Trigonal V3Mo3Sb2 from first principles

The starting structure is a guess, made by putting other elements into another crystal's structure, and relaxing or resizing it with learned potentials.

The geometry is from r2SCAN (our DFT code, 500 eV cutoff) under symmetry constraints. Values from the hybrid HSE06 (our DFT code) and PBEsol (our DFT code) follow a separate relaxation.

Computing times, on virtual CPUs of a shared AMD EPYC server
Method | k-points | One run
r2SCAN (our DFT code) | 7×7×7 | 43 s on 1 CPU
PBEsol (our DFT code) | 7×7×7 | 41 s on 1 CPU
TM (VASP) | 7×7×7 | not given
r2SCAN+SOC (our DFT code) | 7×7×7 | 1.9 min on 1 CPU
HSE06 (our DFT code) | 6×6×6 | 66 s on 4 CPUs
HISS (our DFT code) | 6×6×6 | 61 s on 4 CPUs
PBEsol+DMFT (w2dynamics) | 8×8×8 | not given
One run is the wall time to compute the 8-atom cell from scratch, at fixed geometry with those k-points, plus any analysis of its bands, orbitals and charges, which differs between methods. DMFT's k-points and times are for primitive cells, which can have fewer atoms, and one run covers its bands and all the iterations of its loop.

The resistivity is only the part that phonons cause in a perfect, ordered crystal, by the Boltzmann equation with harmonic phonons and no thermal expansion. In tests, half of 74 compounds measured 1.1 to 2 times r2SCAN's value, or 1.2 to 2.1 times PBEsol's, in part from their defects. A quarter measured more, carbides often several times as much, and a few about a third less than was computed. The mean over directions is the inverse of the mean conductivity, and is near a polycrystal's value. HSE06 tends to make a metal's bands too wide and its moments too large, so a GGA is often nearer to measurement.

The crystal is trigonal (R32). Its primitive cell in extended XYZ format, in Å:
8
Lattice="3.5329 2.0397 2.8783 -3.5329 2.0397 2.8783 0 -4.0795 2.8783" pbc="T T T"
V -1.742 2.04 2.878
V -0.895 -2.529 2.878
V 2.638 0.489 2.878
Mo -1.748 0 4.317
Mo 0.874 -1.514 4.317
Mo 0.874 1.514 4.317
Sb 0 0 2.093
Sb 0 0 6.541

At 0 K, r2SCAN finds no imaginary vibration in a supercell of 64 atoms.

Method | Formation energy (eV/atom) | Volume per atom (Å³) | Resistivity from phonons at 300 K (mean over directions), in μΩ cm | Bulk modulus (GPa)
r2SCAN | −0.157 | 15.56 | 31.5 | n/a
HSE06 | −0.195 | 15.28 | n/a | n/a
PBEsol | −0.169 | 15.27 | 28.0 | 218

It has no band gap in r2SCAN, and the states at the Fermi level are mainly V d and Mo d. It has none in HSE06 or HISS either. rVV10 in the program VASP disagrees on the formation energy, giving −0.016 eV/atom. Dynamical mean-field theory (PBEsol+DMFT in w2dynamics; U = 3.2 eV and J = 0.53 eV on Mo d; U = 4.9 eV and J = 0.64 eV on V d; a static U of 2 eV on Sb p) describes the paramagnet at 600 K. Such results depend on U and J, and some true Mott insulators stay metals. The paramagnet is a Fermi liquid. It has a mass enhancement of 1.2 and no large unscreened d moment.